Relaxed structures from a DFT study of the gas-phase protolysis TaF5 + N2H4 → Ta(NH2NH)F4 + HF

They can include metastable forms and fragments. Learned potentials proposed many of the starting structures.

A free molecule (4 F, 3 H, 2 N and 1 Ta atoms, singlet), relaxed in ωB97X-D3(BJ):
10
pbc="F F F"
Ta 0.011 0.329 0.899
F 0.148 2.034 0.11
F 1.323 -0.988 1.202
F -1.624 -0.002 1.753
F 0.562 1.136 2.53
N -0.826 -0.559 -0.663
H -1.498 -1.029 -1.248
N 0.442 -0.267 -1.213
H 0.441 0.424 -1.956
H 1.022 -1.076 -1.414

The reactants' complex (5 F, 4 H, 2 N and 1 Ta atoms, singlet), relaxed in ωB97X-D3(BJ):
12
pbc="F F F"
Ta 1.237 -0.394 0.024
F 2.948 -0.961 -0.444
F 1.038 0.996 -1.25
F 0.235 -1.523 -1.122
F 1.689 0.912 1.311
F 0.892 -1.598 1.437
N -0.888 0.311 0.551
H -1.337 -0.362 1.169
H -0.846 1.174 1.091
N -1.812 0.551 -0.542
H -1.333 1.211 -1.152
H -1.823 -0.318 -1.073
